Relaxed structures: Pnma YF3(010) on Fm-3m BaSe(100)

3 cells of YF3(010) on 4 of BaSe(100), with [100] along [001]; the film is strained by +3.8% and +1.5% in the plane and −1.7% along its normal. The learned potential PET-MAD placed the film on the substrate, for up to three pairs of terminations. DFT then relaxed up to 6 Å on each side of the interface, with the rest of the substrate held and the rest of the film rigid, and the same atoms of each slab alone.

The interface (24 Ba, 108 F, 24 Se and 36 Y atoms), relaxed in r2SCAN+rVV10:
192
Lattice="4.6734 4.6734 0 -9.3468 9.3468 0 0 0 51.2" pbc="T T F"
Se 0.002 0.005 6.534
Se -4.672 4.679 6.534
Se 0.002 4.679 6.534
Se -4.672 9.352 6.534
Ba -2.334 2.341 6.557
Ba 2.339 2.34 6.557
Ba -7.008 7.014 6.557
Ba -2.334 7.014 6.557
Ba 0.003 0.005 9.787
Se -2.335 2.343 9.792
Se 2.338 2.343 9.792
Ba -4.67 4.679 9.787
Ba 0.003 4.679 9.787
Se -7.008 7.017 9.792
Se -2.335 7.017 9.792
Ba -4.67 9.352 9.787
Se 0 0 13.107
Ba -2.337 2.337 13.107
Ba 2.337 2.337 13.107
Se -4.673 4.673 13.107
Se 0 4.673 13.107
Ba -7.01 7.01 13.107
Ba -2.337 7.01 13.107
Se -4.673 9.347 13.107
Ba 0 0 16.412
Se -2.337 2.337 16.412
Se 2.337 2.337 16.412
Ba -4.673 4.673 16.412
Ba 0 4.673 16.412
Se -7.01 7.01 16.412
Se -2.337 7.01 16.412
Ba -4.673 9.347 16.412
Ba 2.315 2.33 19.705
Ba -2.331 2.377 19.744
Se -4.647 4.701 19.721
Se 0.025 4.7 19.719
Se 4.645 4.67 19.718
Ba -2.297 7.019 19.742
Se -4.68 9.319 19.723
Ba -2.344 11.662 19.704
Se 2.301 2.317 22.933
Ba -4.734 9.287 22.939
Se -2.368 11.654 22.925
Ba -4.728 13.961 22.927
Ba -4.66 4.739 23.043
Ba 0.056 4.693 23.042
Se -2.298 2.5 23.076
Se -2.171 7.056 23.067
F 1.193 5.566 25.325
F -3.864 5.977 25.296
F -1.746 9.277 25.338
F -0.097 2.999 25.353
F -6.45 9.223 25.382
F -4.831 12.3 25.379
F -1.559 4.957 26.195
Y -2.014 7.173 26.247
F 0.247 7.916 26.216
Y -2.219 2.723 26.255
F -4.131 8.328 26.343
F 3.577 5.248 26.35
Y 1.369 3.933 26.658
Y -5.472 6.04 26.662
Y -8.339 9.037 26.67
Y -5.03 10.398 26.665
F -7.247 11.163 26.705
F -2.901 11.485 26.704
F -0.308 2.939 27.833
F 1.398 5.92 27.806
F -3.484 6.114 27.794
F -1.797 9.063 27.839
F -6.443 9.027 27.893
F -5.038 12.299 27.89
F -1.109 6.655 28.55
F -2.731 3.617 28.56
F 0.483 0.517 28.669
F -5.788 6.709 28.748
F -4.21 9.886 28.672
F 1.998 3.618 28.751
Y 0.414 2.447 29.942
F -0.324 4.646 29.944
Y -2.635 5.532 29.863
F 3.045 5.97 29.941
Y 0.81 6.761 29.864
F -3.432 7.765 29.944
F -0.08 9.07 29.935
Y -2.281 9.808 29.944
F -6.509 10.864 29.945
F -3.205 12.238 29.946
Y -5.751 8.648 29.992
Y -5.419 12.993 29.993
F 0.486 0.485 31.197
F -2.629 3.6 31.197
F 1.99 3.655 31.192
F -5.745 6.716 31.197
F -1.125 6.77 31.192
F -4.241 9.886 31.192
F -0.262 2.842 32.038
F -3.378 5.958 32.038
F 1.236 6.012 32.035
F -6.494 9.074 32.038
F -1.879 9.128 32.035
F -4.995 12.244 32.035
Y -2.21 2.873 33.295
Y 1.279 4.065 33.295
F -1.068 4.963 33.296
F 3.354 5.211 33.294
Y -5.326 5.989 33.295
Y -1.837 7.181 33.295
F -4.183 8.079 33.296
F 0.239 8.327 33.294
Y -8.441 9.105 33.295
Y -4.953 10.296 33.295
F -7.299 11.194 33.296
F -2.877 11.442 33.294
F -0.264 2.843 34.552
F -3.38 5.959 34.552
F 1.236 6.014 34.552
F -6.495 9.074 34.552
F -1.88 9.13 34.552
F -4.995 12.245 34.552
F -2.627 3.601 35.394
F 1.99 3.656 35.397
F -5.742 6.717 35.394
F -1.126 6.772 35.397
F -8.858 9.832 35.394
F -4.241 9.887 35.397
Y 0.449 2.432 36.653
F -0.321 4.651 36.652
Y -2.667 5.548 36.653
F 3.044 5.96 36.654
Y 0.821 6.737 36.653
F -3.436 7.766 36.652
Y -5.782 8.664 36.653
F -0.072 9.076 36.654
Y -2.295 9.853 36.653
F -6.552 10.882 36.652
F -3.188 12.192 36.654
Y -5.411 12.969 36.653
F 0.486 0.485 37.914
F -2.629 3.6 37.914
F 1.99 3.655 37.909
F -5.745 6.716 37.914
F -1.125 6.77 37.909
F -4.241 9.886 37.909
F -0.262 2.842 38.756
F -3.378 5.958 38.756
F 1.236 6.012 38.753
F -6.494 9.074 38.756
F -1.879 9.128 38.753
F -4.995 12.244 38.753
Y -2.2 2.867 40.02
Y 1.261 4.08 40.019
F -1.068 4.962 40.009
F 3.355 5.21 40.007
Y -5.316 5.983 40.02
Y -1.854 7.196 40.019
F -4.183 8.078 40.009
F 0.24 8.326 40.007
Y -8.431 9.098 40.02
Y -4.97 10.311 40.019
F -7.299 11.193 40.009
F -2.876 11.441 40.007
F -0.256 2.867 41.299
F -3.372 5.982 41.299
F 1.261 6.024 41.296
F -6.488 9.098 41.299
F -1.855 9.14 41.296
F -4.971 12.256 41.296
F 0.45 0.527 42.096
F -2.665 3.643 42.096
F 2.038 3.614 42.096
F -1.078 6.729 42.096
F -5.781 6.758 42.096
F -4.193 9.845 42.096
Y 0.57 2.4 43.4
Y -2.546 5.516 43.4
Y 0.795 6.846 43.4
Y -5.662 8.632 43.4
Y -2.321 9.961 43.4
Y -5.436 13.077 43.4
F -0.267 4.541 43.452
F 2.932 6.008 43.453
F -3.383 7.657 43.452
F -0.184 9.124 43.453
F -6.499 10.772 43.452
F -3.3 12.24 43.453
F 0.347 0.56 44.649
F 2.07 3.508 44.65
F -2.769 3.676 44.649
F -1.046 6.624 44.65
F -5.884 6.791 44.649
F -4.161 9.74 44.65

The strained slab of Pnma YF3(010) alone (108 F and 36 Y atoms), relaxed in r2SCAN+rVV10:
144
Lattice="4.6734 4.6734 0 -9.3468 9.3468 0 0 0 33.6" pbc="T T F"
F -0.343 2.994 7.156
F 1.384 5.942 7.156
F -3.462 6.109 7.155
F -1.731 9.053 7.155
F -6.576 9.225 7.156
F -4.846 12.171 7.155
F -1.113 5.087 8.338
F 3.478 5.172 8.339
F -4.224 8.206 8.34
F 0.364 8.292 8.34
F -7.338 11.321 8.34
F -2.753 11.403 8.34
Y -2.179 2.764 8.391
Y 1.153 4.104 8.391
Y -5.296 5.874 8.391
Y -1.967 7.218 8.391
Y -8.411 8.992 8.391
Y -5.08 10.335 8.391
F -0.307 2.894 9.695
F -3.425 6.009 9.696
F 1.284 5.976 9.695
F -6.54 9.124 9.695
F -1.833 9.09 9.696
F -4.947 12.206 9.696
F 0.469 0.486 10.479
F -2.644 3.601 10.48
F 1.992 3.639 10.478
F -5.763 6.716 10.479
F -1.125 6.753 10.478
F -4.24 9.869 10.478
Y 0.479 2.423 11.763
F -0.312 4.659 11.77
Y -2.636 5.538 11.763
F 3.049 5.973 11.77
Y 0.812 6.763 11.762
F -3.428 7.775 11.77
Y -5.752 8.654 11.763
F -0.066 9.088 11.771
Y -2.304 9.879 11.762
F -6.544 10.891 11.77
F -3.182 12.204 11.771
Y -5.419 12.994 11.762
F 0.492 0.493 13.022
F -2.624 3.608 13.022
F 1.996 3.663 13.017
F -5.739 6.724 13.022
F -1.12 6.779 13.017
F -4.235 9.894 13.017
F -0.257 2.851 13.863
F -3.373 5.966 13.863
F 1.242 6.021 13.86
F -6.488 9.082 13.863
F -1.874 9.136 13.86
F -4.989 12.252 13.86
Y -2.205 2.882 15.12
Y 1.284 4.073 15.12
F -1.062 4.971 15.121
F 3.36 5.219 15.119
Y -5.32 5.997 15.12
Y -1.832 7.189 15.12
F -4.178 8.087 15.121
F 0.244 8.335 15.119
Y -8.436 9.113 15.12
Y -4.947 10.305 15.12
F -7.294 11.202 15.121
F -2.871 11.45 15.119
F -0.258 2.851 16.377
F -3.374 5.967 16.377
F 1.241 6.022 16.377
F -6.49 9.083 16.377
F -1.874 9.138 16.377
F -4.99 12.253 16.377
F 0.495 0.494 17.219
F -2.621 3.609 17.219
F 1.995 3.664 17.222
F -5.737 6.725 17.219
F -1.12 6.78 17.222
F -4.236 9.895 17.222
Y 0.454 2.44 18.478
F -0.315 4.659 18.477
Y -2.662 5.556 18.478
F 3.049 5.969 18.479
Y 0.826 6.745 18.478
F -3.431 7.774 18.477
Y -5.777 8.672 18.478
F -0.067 9.084 18.479
Y -2.289 9.861 18.478
F -6.546 10.89 18.477
F -3.182 12.2 18.479
Y -5.405 12.977 18.478
F 0.492 0.493 19.739
F -2.624 3.608 19.739
F 1.996 3.663 19.734
F -5.739 6.724 19.739
F -1.12 6.779 19.734
F -4.235 9.894 19.734
F -0.257 2.851 20.581
F -3.373 5.966 20.581
F 1.242 6.021 20.578
F -6.488 9.082 20.581
F -1.874 9.136 20.578
F -4.989 12.252 20.578
Y -2.195 2.875 21.845
Y 1.267 4.088 21.844
F -1.062 4.97 21.834
F 3.361 5.218 21.832
Y -5.31 5.991 21.845
Y -1.849 7.204 21.844
F -4.178 8.086 21.834
F 0.245 8.334 21.832
Y -8.426 9.106 21.845
Y -4.965 10.319 21.844
F -7.293 11.201 21.834
F -2.871 11.45 21.832
F -0.251 2.875 23.124
F -3.367 5.991 23.124
F 1.266 6.033 23.121
F -6.482 9.106 23.124
F -1.85 9.148 23.121
F -4.965 12.264 23.121
F 0.456 0.535 23.921
F 2.043 3.622 23.921
F -2.66 3.651 23.921
F -1.072 6.737 23.921
F -5.776 6.767 23.921
F -4.188 9.853 23.921
Y 0.575 2.408 25.224
Y -2.541 5.524 25.224
Y 0.8 6.854 25.225
Y -5.656 8.64 25.224
Y -2.315 9.97 25.225
Y -5.431 13.085 25.225
F -0.262 4.549 25.277
F 2.937 6.017 25.277
F -3.378 7.665 25.277
F -0.179 9.132 25.277
F -6.493 10.78 25.277
F -3.294 12.248 25.277
F 0.352 0.568 26.474
F 2.075 3.517 26.474
F -2.763 3.684 26.474
F -1.04 6.632 26.474
F -5.879 6.8 26.474
F -4.156 9.748 26.474
